Relaxed structures: Cmcm CaSO4(010) on P4/nmm BaHCl(001)

2 cells of CaSO4(010) on 5 of BaHCl(001), with [101] along [120]; the film is strained by −0.5% and −0.9% in the plane and +0.7% along its normal. The learned potential PET-MAD placed the film on the substrate, for up to three pairs of terminations. DFT then relaxed up to 6 Å on each side of the interface, with the rest of the substrate held and the rest of the film rigid, and the same atoms of each slab alone.

The strained slab of Cmcm CaSO4(010) alone (24 Ca, 96 O and 24 S atoms), relaxed in r2SCAN+rVV10:
144
Lattice="4.369 8.7381 0 -8.7381 4.369 0 0 0 32" pbc="T T F"
O -1.419 1.854 6.739
O -2.826 6.083 6.74
O 3.728 8.267 6.74
O -3.603 8.407 6.739
S -1.029 0.692 7.542
S -3.214 7.245 7.542
Ca -2.118 3.969 7.633
Ca -4.302 10.523 7.633
O -4.273 3.291 7.859
O 0.031 4.662 7.856
O 2.281 5.475 7.858
O -2.153 11.215 7.857
O 0.107 1.071 8.449
O -2.078 7.624 8.449
O -4.348 6.868 8.452
O 2.206 9.053 8.452
S -5.396 2.878 8.706
S 1.157 5.063 8.706
Ca -6.488 6.151 8.963
Ca 0.066 8.335 8.963
O 1.561 3.942 9.605
O -5.799 3.991 9.616
O 0.756 6.176 9.616
O -0.623 10.496 9.604
O -1.735 2.846 9.842
O -2.505 5.093 9.84
O -3.919 9.4 9.842
O -4.689 11.647 9.84
Ca -1.028 0.693 10.645
Ca -3.212 7.247 10.645
S -2.12 3.97 10.718
S -4.305 10.524 10.718
O -7.629 5.845 11.053
O -5.351 6.468 11.056
O -1.075 8.03 11.053
O 1.202 8.652 11.055
O -3.235 3.584 11.605
O -1.006 4.358 11.605
O -5.42 10.137 11.605
O -3.19 10.912 11.605
Ca -5.397 2.88 11.915
Ca 1.157 5.065 11.915
S -6.491 6.156 11.948
S 0.063 8.341 11.947
O -6.192 5.003 12.809
O 0.361 7.188 12.809
O -6.789 7.309 12.811
O -0.236 9.493 12.811
O -1.323 1.849 12.964
O -2.918 6.094 12.968
O 3.636 8.278 12.968
O -3.507 8.402 12.964
S -1.028 0.696 13.837
Ca -2.12 3.972 13.816
S -3.213 7.249 13.837
Ca -4.304 10.525 13.816
O -4.254 3.174 14.169
O 0.011 4.772 14.168
O 2.3 5.358 14.169
O -2.173 11.325 14.168
O 0.116 0.993 14.719
O -4.357 6.954 14.72
O -2.068 7.547 14.719
O 2.196 9.139 14.72
S -5.398 2.88 15.052
S 1.155 5.065 15.052
Ca -6.488 6.157 15.072
Ca 0.065 8.341 15.072
O 1.453 3.911 15.921
O -5.697 4.032 15.923
O 0.857 6.216 15.923
O -0.731 10.464 15.921
O -1.825 2.817 16.081
O -2.415 5.126 16.077
O -4.01 9.37 16.081
O -4.6 11.679 16.077
Ca -1.028 0.695 16.929
S -2.121 3.973 16.949
Ca -3.212 7.248 16.929
S -4.305 10.526 16.949
O -7.634 5.864 17.28
O -5.346 6.451 17.282
O -1.081 8.049 17.28
O 1.207 8.635 17.282
O -3.265 3.677 17.832
O -0.976 4.27 17.831
O -5.449 10.231 17.832
O -3.161 10.823 17.831
Ca -5.396 2.88 18.185
Ca 1.158 5.064 18.185
S -6.49 6.157 18.164
S 0.063 8.341 18.164
O -6.192 5.003 19.034
O 0.361 7.188 19.034
O -6.789 7.309 19.035
O -0.236 9.493 19.035
O -1.323 1.849 19.189
O -2.918 6.094 19.193
O 3.636 8.278 19.193
O -3.507 8.402 19.189
S -1.029 0.695 20.053
Ca -2.119 3.972 20.087
S -3.213 7.249 20.053
Ca -4.303 10.526 20.087
O -4.281 3.265 20.395
O 0.042 4.677 20.396
O 2.272 5.45 20.395
O -2.143 11.231 20.396
O 0.111 1.005 20.945
O -4.353 6.942 20.947
O -2.074 7.559 20.945
O 2.201 9.127 20.947
S -5.396 2.878 21.283
S 1.158 5.063 21.283
Ca -6.488 6.155 21.355
Ca 0.065 8.34 21.355
O 1.542 3.939 22.159
O -5.78 4.002 22.16
O 0.774 6.186 22.16
O -0.642 10.492 22.159
O -1.714 2.851 22.396
O -2.522 5.084 22.384
O -3.899 9.405 22.396
O -4.706 11.638 22.384
Ca -1.026 0.691 23.038
Ca -3.211 7.244 23.038
S -2.119 3.972 23.295
S -4.303 10.525 23.295
O -7.624 5.776 23.549
O -1.071 7.961 23.549
O -5.354 6.532 23.551
O 1.199 8.717 23.551
O -3.245 3.57 24.144
O -0.995 4.384 24.142
O -5.429 10.124 24.144
O -3.18 10.938 24.142
Ca -5.393 2.878 24.368
Ca 1.16 5.062 24.368
S -6.49 6.154 24.458
S 0.064 8.338 24.458
O -6.102 4.991 25.26
O 0.451 7.176 25.26
O -6.879 7.316 25.261
O -0.325 9.5 25.261
